Relaxed structures from a DFT study of a Si vacancy near the interface of HfO2 on Si(001)

They can include metastable forms and reference structures, such as a clean host or a free molecule. Learned potentials proposed many of the starting structures, and made any amorphous part.

A periodic cell (H4Hf39O90Si103, charge +1, net moment 1 μB), relaxed in r2SCAN:
236
Lattice="10.8885 0 0 0 10.8885 0 -0.3885 -0.5417 31.6355" pbc="T T T"
O 1.285 9.309 0.163
O 1.164 4.12 0.273
Si 7.612 8.366 0.382
Si 0.142 10.466 0.402
Si 5.334 10.695 0.417
Si 2.394 3.063 0.531
Si 10.852 5.173 0.646
Si 7.411 3.16 0.735
Si 5.8 4.961 0.718
Si 2.361 8.192 0.691
Si 1.219 1.298 1.674
Si 9.297 9.465 1.691
Si 6.502 1.317 1.842
Si 9.275 4.011 1.913
Si 3.946 4.093 1.933
Si 6.664 6.779 1.895
Si 3.898 9.483 1.871
Si 1.113 6.721 1.982
Si 7.976 -0.043 3.114
Si 10.693 2.581 3.136
Si 2.52 -0.008 3.175
Si 5.245 8.103 3.228
Si 10.591 8.13 3.202
Si 5.182 2.636 3.284
Si 2.55 5.414 3.292
Si 8.017 5.447 3.291
Si 9.32 1.284 4.541
Si 1.143 3.984 4.544
Si 1.122 9.499 4.521
Si 6.625 9.491 4.535
Si 3.838 1.291 4.631
Si 6.592 4.04 4.575
Si 3.877 6.784 4.633
Si 9.342 6.781 4.656
Si 5.245 -0.07 5.929
Si 10.66 -0.064 5.926
Si 7.964 2.663 5.911
Si 10.703 5.37 5.941
Si 2.477 8.145 5.931
Si 2.479 2.656 5.963
Si 5.231 5.388 5.962
Si 7.942 8.136 5.953
Si 1.121 1.289 7.308
Si 6.594 1.306 7.292
Si 3.849 4.027 7.315
Si 9.306 4.027 7.291
Si 1.158 6.742 7.31
Si 6.589 6.766 7.309
Si 3.865 9.475 7.294
Si 9.31 9.475 7.316
Si 2.498 -0.071 8.662
Si 7.941 -0.058 8.671
Si 5.213 2.654 8.661
Si 10.669 2.676 8.65
Si 2.508 5.39 8.697
Si 7.94 5.393 8.66
Si 5.204 8.101 8.664
Si 10.66 8.089 8.666
Si 3.834 1.301 10.031
Si 9.314 1.324 9.999
Si 1.13 4.018 10.047
Si 6.538 4.059 10.018
Si 9.312 6.727 10.043
Si 1.161 9.423 10.026
Si 6.556 9.463 10.025
Si 3.877 6.743 10.065
Si 10.696 -0.052 11.321
Si 7.944 2.715 11.312
Si 5.173 -0.074 11.388
Si 2.491 2.665 11.425
Si 10.686 5.38 11.435
Si 2.503 8.056 11.443
Si 7.891 8.055 11.373
Si 5.168 5.362 11.471
Si 6.538 1.397 12.61
Si 9.307 9.466 12.585
Si 1.135 1.285 12.764
Si 9.28 4.029 12.753
Si 6.56 6.704 12.821
Si 3.841 9.44 12.804
Si 3.753 4.028 12.889
Si 1.202 6.651 12.861
Si 7.93 0.008 13.809
Si 10.664 8.142 13.959
Si 10.619 2.637 14.056
Si 5.265 2.705 14.112
Si 2.497 -0.045 14.171
Si 7.95 5.343 14.193
Si 5.164 8.043 14.176
Si 2.415 5.244 14.55
Si 6.639 9.557 15.146
Si 9.189 1.287 15.29
Si 9.446 6.735 15.367
Si 1.1 9.418 15.431
Si 3.971 1.291 15.47
Si 6.575 4.017 15.622
Si 3.913 6.707 15.73
Si 8.112 8.332 16.462
Si 10.313 10.601 16.547
Si 0.438 5.944 16.591
Si 2.041 7.71 16.73
Si 5.555 -0.007 16.76
Si 7.678 2.294 16.787
Si 3.007 3.022 16.81
Si 5.178 5.218 17.164
O 9.176 9.476 17.191
O 6.623 1.115 17.332
O 6.975 7.635 17.341
O 4.064 3.998 17.635
O 5.004 9.895 17.943
O 10.581 0.424 18.003
O 2.095 2.394 17.962
H 8.393 2.833 17.969
O 0.123 5.203 17.978
H 2.086 8.137 18.146
O 5.782 5.747 18.585
Hf 6.015 8.013 19.074
Hf 9.254 10.266 19.308
Hf 1.036 1.433 19.397
O 7.759 8.996 19.39
O 1.726 10.348 19.499
O 3.954 7.921 19.576
O 10.597 2.843 19.747
Hf 3.725 10.046 19.696
O 4.375 1.126 19.847
Hf 10.188 4.868 19.846
O 8.689 6.182 19.781
O 8.115 0.939 19.865
O 6.057 3.055 20.046
Hf 4.033 3.243 20.272
O 10.176 8.778 20.273
O 2.556 4.63 20.459
Hf 6.918 4.988 20.475
O 8.597 3.83 20.641
O 5.544 9.768 20.601
O 10.538 0.416 20.752
Hf 6.287 0.95 20.756
O 6.607 7.135 20.758
O 2.157 2.063 20.971
O 4.889 5.094 21.09
Hf 3.385 6.658 21.147
Hf 8.463 7.898 21.175
Hf 9.262 2.045 21.368
O 0.363 5.309 21.454
Hf 0.9 9.62 21.458
O 1.571 7.68 21.561
O 2.988 10.12 21.61
O 7.713 9.91 21.854
O 7.36 1.972 22.176
Hf 1.682 3.86 22.248
O 4.122 2.897 22.257
O 4.482 7.717 22.322
O 9.177 6.382 22.401
O -0.18 2.867 22.534
O 6.969 4.946 22.517
O 5.284 0.495 22.619
Hf 3.239 0.887 22.757
O 10.233 8.767 22.816
Hf 5.768 9.154 22.754
O 3.071 5.467 22.922
Hf 0.199 6.792 22.97
O 1.12 -0.198 23.233
Hf 5.07 4.569 23.248
O 7.478 8.006 23.249
O 9.28 0.81 23.382
O 2.074 2.309 23.628
Hf 8.681 9.798 23.716
O 0.89 5.075 24.02
Hf 7.893 6.049 24.021
Hf 0.254 1.522 24.077
Hf 6.836 1.527 24.096
O 1.672 7.765 24.324
O 6.029 3.281 24.427
O 6.743 10.394 24.392
O 3.34 -0.212 24.486
O 5.78 6.039 24.506
O 5.025 8.641 24.746
O 9.977 6.694 24.822
Hf 2.652 6.031 24.943
O 3.71 4.282 25.086
O 8.59 4.453 25.215
Hf 1.69 9.602 25.272
O 0.311 2.901 25.53
O 5.174 1.359 25.59
O 8.909 9.647 25.702
O 0.763 0.435 25.775
O 8.043 1.542 25.76
Hf 10.56 4.836 25.759
O 7.698 7.078 25.845
Hf 4.811 10.306 25.908
Hf 5.722 7.297 26.096
Hf 4.433 3.029 26.403
O 1.454 5.698 26.535
O 3.702 6.878 26.469
Hf 9.458 7.799 26.571
O 0.395 8.742 26.722
O 3.084 9.529 26.781
Hf 7.844 3.315 26.851
O 5.985 4.216 26.904
O 6.267 9.23 27.045
Hf 8.055 -0.116 27.318
O 2.56 2.719 27.335
O 9.825 3.412 27.347
Hf 0.526 1.856 27.355
O 9.939 6.019 27.502
O 4.535 0.341 27.945
O 9.863 0.527 27.861
O 7.133 1.715 28.014
Hf 2.398 6.708 28.12
O 6.162 6.755 28.103
O 8.945 8.927 28.211
O 1.472 0.252 28.547
O 7.871 4.341 28.741
O 3.73 5.31 28.651
Hf -0.033 9.752 28.7
O 4.778 2.968 28.768
Hf 3.155 9.966 28.824
Hf 5.905 4.914 28.889
Hf 10.148 4.654 29.015
O 1.671 8.497 29.004
O 0.582 3.006 29.081
O 6.968 -0.434 29.199
Hf 2.56 3.645 29.151
O 1.257 5.399 29.173
O 4.379 8.425 29.198
Hf 6.368 8.494 29.182
Hf 5.681 1.184 29.283
O 7.469 7.344 30.489
O 10.224 10.261 30.518
O 4.419 -0.05 30.625
O 2.791 2.448 30.742
O 5.353 4.86 30.797
H 7.231 2.277 30.887
O 9.791 5.131 30.905
H 2.625 6.97 31.173
O 6.063 9.004 31.567

A periodic cell (H4Hf39O90Si103, charge +1, net moment 1 μB), relaxed in r2SCAN:
236
Lattice="10.8885 0 0 0 10.8885 0 -0.3885 -0.5417 31.6355" pbc="T T T"
O 1.251 9.218 0.167
O 1.162 4.033 0.268
Si 7.589 8.283 0.364
Si 0.139 10.403 0.417
Si 5.315 10.626 0.431
Si 2.407 2.99 0.507
Si 7.405 3.088 0.731
Si 5.787 4.888 0.72
Si 10.868 5.097 0.664
Si 2.345 8.116 0.685
Si 1.235 1.219 1.67
Si 9.283 9.377 1.671
Si 6.504 1.235 1.835
Si 9.277 3.924 1.906
Si 3.944 4.004 1.931
Si 6.663 6.696 1.893
Si 3.886 9.396 1.872
Si 1.126 6.634 1.994
Si 10.695 2.487 3.128
Si 7.967 10.746 3.103
Si 5.235 8.009 3.222
Si 10.577 8.036 3.186
Si 2.512 10.789 3.174
Si 5.173 2.538 3.275
Si 2.552 5.315 3.293
Si 8.012 5.354 3.284
Si 9.318 1.179 4.525
Si 1.149 3.879 4.539
Si 1.108 9.399 4.505
Si 6.62 9.39 4.528
Si 3.837 1.187 4.623
Si 6.586 3.937 4.558
Si 3.877 6.681 4.628
Si 9.34 6.681 4.646
Si 7.954 2.554 5.888
Si 5.222 5.272 5.947
Si 10.702 5.262 5.921
Si 2.461 8.036 5.908
Si 7.933 8.026 5.945
Si 5.238 10.712 5.918
Si 10.646 10.712 5.914
Si 2.479 2.541 5.96
Si 1.108 1.17 7.293
Si 6.591 1.194 7.276
Si 3.858 3.902 7.311
Si 9.307 3.91 7.259
Si 1.151 6.629 7.292
Si 6.58 6.638 7.289
Si 3.849 9.361 7.265
Si 9.305 9.358 7.311
Si 10.64 2.545 8.63
Si 7.953 5.27 8.625
Si 5.175 7.968 8.62
Si 2.482 10.691 8.636
Si 5.238 2.54 8.667
Si 2.484 5.251 8.666
Si 10.655 7.963 8.66
Si 7.927 10.715 8.654
Si 3.816 1.181 9.988
Si 9.295 1.195 10.001
Si 1.087 3.893 10.018
Si 6.627 3.921 10.018
Si 3.854 6.596 10.014
Si 9.292 6.596 10.032
Si 1.151 9.298 10.017
Si 6.533 9.32 9.967
Si 10.67 -0.187 11.309
Si 7.873 7.944 11.335
Si 5.147 10.66 11.305
Si 2.441 2.526 11.363
Si 8.005 2.581 11.402
Si 10.624 5.218 11.435
Si 5.231 5.255 11.368
Si 2.469 7.878 11.407
Si 6.522 1.19 12.549
Si 9.273 9.332 12.583
Si 1.11 1.132 12.738
Si 3.833 3.888 12.687
Si 3.832 9.26 12.703
Si 1.095 6.512 12.842
Si 6.577 6.576 12.783
Si 9.375 3.869 12.928
Si 7.933 -0.1 13.818
Si 5.146 2.437 13.963
Si 10.539 7.973 13.992
Si 2.452 10.591 14.036
Si 5.232 8.005 14.104
Si 7.863 5.197 14.229
Si 2.692 5.289 14.211
Si 0.001 2.514 14.321
Si 6.573 9.544 15.204
Si 9.128 1.254 15.285
Si 3.724 1.145 15.359
Si 0.966 9.341 15.382
Si 6.283 3.835 15.456
Si 9.23 6.684 15.47
Si 3.836 6.811 15.583
O 2.766 4.181 15.747
Si 1.966 2.652 15.974
Si 10.167 10.517 16.536
Si 4.337 4.731 16.583
Si 7.919 8.267 16.588
Si 5.386 0.032 16.692
Si 7.516 2.296 16.712
Si 0.227 5.972 16.672
Si 1.903 7.645 16.656
O 9.067 9.403 17.237
O 6.486 1.117 17.282
O 1.63 2.419 17.532
O 6.809 7.575 17.56
H 8.203 2.903 17.88
O 4.906 9.977 17.947
O 10.505 0.384 17.962
O 4.19 4.227 18.093
O 0.041 5.312 18.123
H 2.193 8.038 18.055
Hf 0.97 1.582 19.246
Hf 5.969 8.358 19.212
Hf 9.258 10.367 19.351
O 1.714 10.506 19.446
O 7.774 9.113 19.457
O 3.928 8.104 19.628
O 10.446 2.877 19.679
Hf 3.678 10.28 19.683
O 4.369 1.318 19.815
O 8.664 6.203 19.84
O 8.085 1.023 19.92
Hf 10.182 4.914 19.943
O 6.117 3.207 20.128
Hf 4.041 3.505 20.066
O 10.172 8.853 20.307
O 2.591 4.891 20.481
O 5.55 9.98 20.6
O 10.558 0.498 20.736
O 2.12 2.377 20.698
Hf 7.01 5.058 20.685
O 6.597 7.206 20.709
Hf 6.257 1.181 20.783
O 8.647 3.91 20.868
O 4.938 5.261 21.015
Hf 3.383 6.812 21.159
Hf 8.471 7.978 21.213
Hf 9.285 2.083 21.425
O 0.397 5.385 21.516
Hf 0.887 9.728 21.471
O 1.573 7.8 21.594
O 2.954 10.3 21.596
O 7.75 9.936 21.899
O 4.037 3.065 22.199
Hf 1.775 3.946 22.21
O 7.385 2.055 22.261
O 4.518 7.87 22.338
O 9.166 6.44 22.434
O -0.101 2.91 22.502
O 6.95 4.974 22.643
O 5.3 0.63 22.654
Hf 3.29 0.979 22.809
O 10.24 8.832 22.839
Hf 5.802 9.271 22.806
O 3.099 5.61 22.946
Hf 0.211 6.863 22.997
O 1.124 -0.14 23.276
Hf 5 4.635 23.266
O 7.477 8.061 23.292
O 9.328 0.873 23.402
O 2.099 2.383 23.604
Hf 8.71 9.868 23.753
Hf 0.286 1.611 24.086
O 0.914 5.161 24.061
Hf 7.908 6.123 24.099
Hf 6.847 1.604 24.17
O 1.67 7.849 24.345
O 6.774 -0.408 24.4
O 3.379 -0.112 24.512
O 5.865 3.291 24.456
O 5.791 6.091 24.554
O 5.056 8.726 24.78
O 9.982 6.759 24.852
Hf 2.645 6.125 24.982
O 3.688 4.379 25.097
O 8.602 4.506 25.276
Hf 1.693 9.683 25.288
O 0.341 2.979 25.544
O 5.249 1.386 25.722
O 8.895 9.704 25.741
O 0.789 0.522 25.793
O 8.07 1.619 25.803
Hf -0.295 4.911 25.792
O 7.716 7.146 25.895
Hf 4.806 10.356 25.983
Hf 5.731 7.355 26.118
Hf 4.489 3.117 26.381
O 3.716 6.969 26.494
O 1.473 5.787 26.59
Hf 9.481 7.859 26.611
O 0.393 8.84 26.72
O 3.068 9.608 26.805
Hf 7.908 3.358 26.943
O 6.051 4.256 26.929
O 6.264 9.27 27.094
O 2.608 2.764 27.332
Hf 8.074 -0.083 27.378
Hf 0.566 1.919 27.37
O 9.892 3.486 27.39
O 9.966 6.088 27.548
O 9.884 0.596 27.884
O 4.554 0.338 28.02
O 7.176 1.737 28.088
O 6.171 6.785 28.113
Hf 2.489 6.78 28.184
O 8.971 8.99 28.243
O 1.492 0.311 28.576
O 3.795 5.325 28.628
Hf -0.019 9.813 28.717
O 4.824 2.986 28.77
O 7.906 4.37 28.799
Hf 5.95 4.946 28.924
Hf 3.143 10.015 28.879
O 1.651 8.55 29.024
O 0.655 3.058 29.099
Hf 10.251 4.72 29.053
O 4.294 8.362 29.148
Hf 2.637 3.666 29.157
O 1.337 5.448 29.224
Hf 6.302 8.505 29.211
O 6.964 -0.433 29.251
Hf 5.708 1.207 29.334
O 7.412 7.277 30.458
O 10.241 10.265 30.545
O 4.397 -0.116 30.64
O 2.828 2.414 30.726
O 5.313 4.818 30.809
H 7.237 2.214 30.883
O 9.824 5.121 30.938
H 2.613 6.91 31.159
O 6.027 8.925 31.549

A periodic cell (H4Hf39O90Si103, charge +2), relaxed in r2SCAN:
236
Lattice="10.8885 0 0 0 10.8885 0 -0.3885 -0.5417 31.6355" pbc="T T T"
O 1.294 9.314 0.181
O 1.163 4.117 0.287
Si 7.616 8.37 0.389
Si 0.143 10.464 0.407
Si 5.34 10.698 0.425
Si 2.394 3.063 0.538
Si 7.42 3.161 0.743
Si 5.806 4.96 0.723
Si 10.852 5.173 0.65
Si 2.368 8.192 0.696
Si 1.22 1.299 1.682
Si 9.302 9.464 1.702
Si 6.508 1.32 1.85
Si 9.279 4.012 1.925
Si 3.95 4.095 1.939
Si 6.668 6.78 1.902
Si 3.904 9.483 1.878
Si 1.117 6.721 1.984
Si 7.98 -0.042 3.118
Si 10.698 2.581 3.145
Si 2.524 -0.009 3.176
Si 5.251 8.104 3.233
Si 10.598 8.13 3.204
Si 5.186 2.638 3.288
Si 2.555 5.417 3.293
Si 8.02 5.45 3.296
Si 9.324 1.285 4.545
Si 1.128 9.5 4.523
Si 6.631 9.494 4.539
Si 3.843 1.292 4.63
Si 1.151 3.99 4.551
Si 6.595 4.043 4.577
Si 3.881 6.785 4.637
Si 9.346 6.786 4.658
Si 5.248 -0.069 5.928
Si 10.664 -0.065 5.924
Si 7.966 2.665 5.909
Si 10.704 5.376 5.941
Si 2.481 8.148 5.931
Si 2.49 2.655 5.964
Si 5.236 5.391 5.962
Si 7.946 8.138 5.953
Si 1.126 1.291 7.303
Si 6.598 1.31 7.289
Si 3.858 4.03 7.316
Si 9.307 4.031 7.285
Si 1.161 6.749 7.31
Si 6.592 6.77 7.307
Si 3.869 9.477 7.293
Si 9.314 9.478 7.314
Si 10.672 2.68 8.637
Si 2.502 -0.068 8.655
Si 7.938 -0.06 8.664
Si 5.223 2.651 8.662
Si 2.512 5.393 8.69
Si 7.943 5.397 8.653
Si 5.205 8.102 8.661
Si 10.658 8.096 8.665
Si 3.84 1.302 10.027
Si 9.317 1.329 9.982
Si 1.13 4.018 10.033
Si 6.541 4.072 10.014
Si 9.309 6.731 10.037
Si 1.171 9.427 10.02
Si 6.557 9.464 10.025
Si 3.877 6.745 10.058
Si 10.676 -0.06 11.301
Si 7.937 2.697 11.296
Si 5.171 -0.079 11.387
Si 2.5 2.677 11.406
Si 10.697 5.391 11.414
Si 2.505 8.059 11.434
Si 7.885 8.052 11.371
Si 5.166 5.364 11.464
Si 6.532 1.402 12.613
Si 9.302 9.463 12.586
Si 1.167 1.267 12.741
Si 9.26 4.072 12.732
Si 1.2 6.661 12.849
Si 6.549 6.706 12.821
Si 3.839 9.435 12.802
Si 3.751 4.035 12.88
Si 7.91 -0.007 13.797
Si 10.471 2.495 13.898
Si 10.653 8.134 13.957
Si 5.254 2.708 14.107
Si 2.489 -0.067 14.181
Si 7.928 5.345 14.204
Si 5.154 8.038 14.18
Si 2.4 5.261 14.5
Si 6.631 9.547 15.157
Si 9.165 1.263 15.327
Si 9.433 6.73 15.37
Si 1.089 9.397 15.436
Si 3.973 1.275 15.455
Si 6.558 4.013 15.625
Si 3.892 6.689 15.722
Si 8.095 8.316 16.475
Si 0.411 5.926 16.6
Si 10.311 10.57 16.568
Si 2.023 7.684 16.735
Si 5.541 -0.019 16.766
Si 7.649 2.299 16.806
Si 3.019 2.952 16.838
Si 5.155 5.207 17.165
O 9.167 9.454 17.194
O 6.601 1.113 17.333
O 6.946 7.619 17.334
O 4.043 3.979 17.616
O 4.976 9.885 17.936
O 10.566 0.405 18.012
O 2.079 2.34 17.96
H 8.381 2.823 17.982
O 0.101 5.176 17.977
H 2.073 8.112 18.149
O 5.752 5.732 18.584
Hf 6 7.992 19.089
Hf 9.24 10.245 19.328
Hf 1.024 1.408 19.429
O 7.751 8.97 19.384
O 1.712 10.322 19.506
O 3.941 7.902 19.578
O 10.585 2.822 19.75
Hf 3.711 10.027 19.709
O 8.675 6.155 19.781
O 8.105 0.925 19.867
O 4.37 1.106 19.853
Hf 10.175 4.845 19.863
O 6.052 3.037 20.046
Hf 4.032 3.219 20.309
O 10.167 8.755 20.28
O 2.552 4.604 20.471
Hf 6.911 4.962 20.493
O 5.54 9.742 20.594
O 8.591 3.81 20.663
O 10.528 0.395 20.765
Hf 6.279 0.923 20.765
O 6.597 7.111 20.762
O 2.153 2.042 20.985
O 4.884 5.071 21.106
Hf 3.377 6.636 21.158
Hf 8.455 7.876 21.183
Hf 9.25 2.022 21.386
O 0.356 5.29 21.462
Hf 0.891 9.594 21.472
O 1.565 7.657 21.569
O 2.979 10.098 21.617
O 7.714 9.889 21.846
O 7.345 1.949 22.184
O 4.127 2.867 22.281
Hf 1.67 3.844 22.264
O 4.474 7.701 22.326
O 9.17 6.362 22.404
O -0.188 2.847 22.541
O 6.964 4.924 22.529
O 5.273 0.46 22.623
Hf 3.228 0.859 22.777
O 10.229 8.747 22.822
Hf 5.761 9.133 22.764
O 3.065 5.448 22.932
Hf 0.191 6.773 22.981
O 1.115 -0.215 23.241
Hf 5.065 4.55 23.268
O 7.474 7.99 23.25
O 9.274 0.793 23.382
O 2.065 2.29 23.637
Hf 8.675 9.781 23.722
O 0.883 5.056 24.027
Hf 7.888 6.033 24.03
Hf 0.247 1.503 24.089
Hf 6.827 1.51 24.108
O 1.663 7.747 24.333
O 6.033 3.269 24.449
O 6.744 10.375 24.394
O 3.329 -0.236 24.5
O 5.774 6.027 24.512
O 9.969 6.677 24.827
O 5.021 8.627 24.752
Hf 2.646 6.014 24.952
O 3.706 4.264 25.094
O 8.584 4.438 25.218
Hf 1.682 9.58 25.288
O 0.305 2.883 25.539
O 5.163 1.34 25.587
O 8.915 9.632 25.706
O 0.754 0.414 25.785
O 8.041 1.527 25.762
Hf 10.552 4.817 25.767
O 7.691 7.064 25.85
Hf 4.803 10.289 25.919
Hf 5.715 7.282 26.104
Hf 4.428 3.011 26.411
O 1.445 5.679 26.54
O 3.694 6.863 26.476
Hf 9.449 7.783 26.58
O 0.393 8.718 26.741
O 3.08 9.509 26.794
Hf 7.834 3.305 26.853
O 5.974 4.209 26.911
O 6.266 9.219 27.049
Hf 8.051 -0.125 27.319
O 2.553 2.707 27.342
Hf 0.52 1.841 27.365
O 9.814 3.396 27.353
O 9.931 6.002 27.507
O 4.527 0.334 27.949
O 9.858 0.512 27.87
O 7.121 1.706 28.01
Hf 2.379 6.693 28.124
O 6.158 6.747 28.111
O 8.934 8.912 28.218
O 1.466 0.237 28.556
O 7.862 4.33 28.746
O 3.717 5.305 28.664
Hf -0.037 9.737 28.705
O 4.77 2.962 28.775
Hf 3.153 9.952 28.834
Hf 5.896 4.905 28.892
Hf 10.133 4.638 29.021
O 1.673 8.484 29.019
O 0.574 2.993 29.089
O 6.967 -0.437 29.202
Hf 2.552 3.637 29.155
O 1.242 5.387 29.181
O 4.398 8.436 29.223
Hf 6.381 8.488 29.182
Hf 5.674 1.176 29.284
O 7.477 7.345 30.502
O 10.22 10.25 30.526
O 4.422 -0.044 30.641
O 2.79 2.445 30.752
O 5.354 4.858 30.805
H 7.248 2.277 30.899
O 9.781 5.122 30.913
H 2.632 6.97 31.178
O 6.075 9.012 31.588

A periodic cell (H4Hf39O90Si103, charge +2), relaxed in r2SCAN:
236
Lattice="10.8885 0 0 0 10.8885 0 -0.3885 -0.5417 31.6355" pbc="T T T"
O 1.249 9.212 0.169
O 1.164 4.025 0.267
Si 7.588 8.273 0.364
Si 0.138 10.397 0.423
Si 5.316 10.617 0.437
Si 2.409 2.983 0.504
Si 7.405 3.082 0.728
Si 5.784 4.881 0.719
Si 10.871 5.09 0.666
Si 2.344 8.11 0.683
Si 1.237 1.213 1.669
Si 9.282 9.367 1.669
Si 6.507 1.228 1.833
Si 9.278 3.916 1.902
Si 3.944 3.994 1.93
Si 6.662 6.686 1.891
Si 3.885 9.386 1.872
Si 1.128 6.626 1.994
Si 10.695 2.478 3.123
Si 7.968 10.737 3.099
Si 5.235 7.999 3.219
Si 10.577 8.027 3.182
Si 2.513 10.78 3.172
Si 5.174 2.529 3.271
Si 2.554 5.306 3.291
Si 8.012 5.344 3.279
Si 9.319 1.169 4.518
Si 1.15 3.87 4.534
Si 1.109 9.39 4.5
Si 6.621 9.381 4.521
Si 3.838 1.177 4.618
Si 6.587 3.928 4.552
Si 3.878 6.672 4.623
Si 9.34 6.671 4.641
Si 7.955 2.544 5.88
Si 5.223 5.262 5.939
Si 10.703 5.253 5.913
Si 2.461 8.026 5.901
Si 7.933 8.017 5.937
Si 5.239 10.702 5.91
Si 10.647 10.702 5.906
Si 2.48 2.53 5.952
Si 9.31 3.899 7.246
Si 1.109 1.158 7.285
Si 6.592 1.184 7.266
Si 3.858 3.893 7.301
Si 1.151 6.619 7.284
Si 6.581 6.628 7.279
Si 3.851 9.349 7.255
Si 9.305 9.348 7.302
Si 10.64 2.533 8.617
Si 7.957 5.261 8.609
Si 5.177 7.958 8.61
Si 2.484 10.677 8.625
Si 7.928 10.704 8.643
Si 5.237 2.53 8.653
Si 2.484 5.24 8.655
Si 10.654 7.955 8.651
Si 3.817 1.169 9.971
Si 9.297 1.183 9.986
Si 1.085 3.883 10.005
Si 6.631 3.91 9.998
Si 3.855 6.586 10.001
Si 9.292 6.587 10.018
Si 1.152 9.286 10.008
Si 6.535 9.31 9.956
Si 10.672 -0.194 11.298
Si 2.438 2.511 11.343
Si 5.239 5.245 11.344
Si 7.876 7.936 11.326
Si 5.149 10.653 11.289
Si 8 2.567 11.382
Si 10.62 5.208 11.419
Si 2.474 7.866 11.398
Si 6.526 1.175 12.537
Si 3.851 3.861 12.648
Si 9.277 9.326 12.574
Si 1.104 1.13 12.727
Si 3.829 9.261 12.688
Si 1.097 6.493 12.828
Si 6.572 6.57 12.77
Si 9.365 3.857 12.904
Si 7.94 -0.106 13.811
Si 5.147 2.423 13.948
Si 10.561 7.972 13.981
Si 2.456 10.596 14.027
Si 5.234 8.014 14.086
Si 7.83 5.158 14.208
Si 2.73 5.267 14.161
Si -0.012 2.514 14.305
Si 6.579 9.538 15.195
Si 9.114 1.265 15.281
Si 3.724 1.149 15.354
Si 9.199 6.678 15.412
Si 0.954 9.368 15.38
Si 6.256 3.823 15.457
Si 3.844 6.798 15.547
O 2.715 4.212 15.725
Si 1.951 2.655 15.959
Si 10.15 10.535 16.542
Si 4.308 4.731 16.58
Si 1.948 7.687 16.646
Si 7.913 8.273 16.606
Si 5.386 0.025 16.694
Si 7.504 2.3 16.719
Si 0.102 6.219 16.832
O 9.078 9.388 17.228
O 6.488 1.107 17.281
O 1.599 2.432 17.509
O 6.808 7.571 17.561
H 8.194 2.911 17.881
O 4.892 9.97 17.934
O 10.481 0.394 17.966
O 4.158 4.228 18.082
O 0.029 5.35 18.134
H 2.247 8.001 18.063
Hf 0.963 1.599 19.245
Hf 5.968 8.363 19.233
O 7.781 9.11 19.443
Hf 9.251 10.381 19.373
O 1.719 10.529 19.418
O 3.926 8.113 19.629
O 10.422 2.889 19.663
Hf 3.678 10.298 19.685
O 4.371 1.331 19.808
O 8.657 6.182 19.819
O 8.079 1.038 19.931
Hf 10.161 4.901 20.007
O 6.12 3.22 20.128
Hf 4.036 3.52 20.08
O 10.18 8.857 20.301
O 2.593 4.915 20.484
O 5.563 9.991 20.587
O 10.564 0.507 20.737
O 2.113 2.415 20.667
Hf 7.006 5.062 20.701
O 6.609 7.213 20.719
Hf 6.248 1.195 20.793
O 8.65 3.916 20.93
O 4.941 5.274 21.014
Hf 3.384 6.822 21.172
Hf 8.48 7.991 21.226
Hf 9.28 2.074 21.453
O 0.405 5.39 21.536
Hf 0.886 9.731 21.48
O 1.575 7.807 21.597
O 2.947 10.31 21.587
O 7.781 9.931 21.885
O 4.031 3.075 22.195
Hf 1.788 3.953 22.225
O 7.378 2.05 22.277
O 4.523 7.888 22.342
O 9.17 6.442 22.424
O -0.087 2.91 22.496
O 5.292 0.619 22.654
O 6.944 4.978 22.657
Hf 3.285 0.958 22.841
O 10.251 8.838 22.838
Hf 5.814 9.273 22.82
O 3.103 5.62 22.954
Hf 0.217 6.87 23.014
O 1.137 -0.129 23.275
Hf 4.998 4.642 23.284
O 7.492 8.069 23.297
O 9.342 0.879 23.398
O 2.107 2.387 23.609
Hf 8.721 9.874 23.765
Hf 0.293 1.62 24.097
O 0.918 5.163 24.07
Hf 7.913 6.124 24.108
Hf 6.846 1.607 24.193
O 6.797 -0.402 24.385
O 1.669 7.854 24.351
O 3.377 -0.117 24.532
O 5.847 3.287 24.465
O 5.795 6.098 24.559
O 5.072 8.742 24.786
O 9.982 6.764 24.854
Hf 2.647 6.131 24.998
O 3.69 4.388 25.109
O 8.605 4.51 25.281
Hf 1.686 9.678 25.312
O 0.349 2.985 25.551
O 5.256 1.378 25.736
O 8.903 9.709 25.748
O 0.785 0.523 25.796
O 8.077 1.626 25.808
Hf -0.291 4.915 25.803
O 7.719 7.151 25.898
Hf 4.796 10.355 26.011
Hf 5.736 7.361 26.127
Hf 4.496 3.12 26.392
O 3.719 6.984 26.497
O 1.475 5.797 26.601
Hf 9.48 7.86 26.625
O 0.393 8.838 26.731
O 3.06 9.61 26.823
O 6.059 4.261 26.933
Hf 7.916 3.362 26.96
O 6.265 9.274 27.101
O 2.613 2.764 27.336
Hf 8.077 -0.081 27.392
Hf 0.571 1.922 27.381
O 9.901 3.493 27.397
O 9.967 6.091 27.554
O 9.885 0.601 27.893
O 4.551 0.336 28.036
O 7.178 1.737 28.094
O 6.175 6.791 28.115
Hf 2.503 6.791 28.199
O 8.971 8.994 28.251
O 1.491 0.315 28.584
O 3.804 5.326 28.621
Hf -0.019 9.817 28.731
O 4.83 2.987 28.767
O 7.909 4.37 28.808
Hf 5.956 4.952 28.93
Hf 3.139 10.02 28.905
O 1.649 8.557 29.04
O 0.664 3.064 29.105
Hf 10.266 4.726 29.062
O 4.284 8.354 29.146
Hf 2.648 3.669 29.161
O 1.348 5.455 29.232
Hf 6.296 8.505 29.22
O 6.963 -0.433 29.259
Hf 5.711 1.21 29.344
O 7.403 7.266 30.457
O 4.394 -0.124 30.647
O 10.237 10.267 30.554
O 2.834 2.408 30.725
O 5.3 4.813 30.809
H 7.239 2.207 30.88
O 9.828 5.122 30.943
H 2.614 6.905 31.157
O 6.026 8.917 31.55
